Relaxed crystal structures

BeSiAsP (I212121), relaxed in r2SCAN+rVV10:
{"group": "I2_12_12_1", "cell": {"a": 5.208, "b": 5.219, "c": 10.402}, "sites": [["Be", "4c", 0, 0.25, 0.3811], ["Si", "4c", 0, 0.25, 0.8788], ["As", "4a", 0.2306, 0, 0.25], ["P", "4b", 0.25, 0.5108, 0]]}
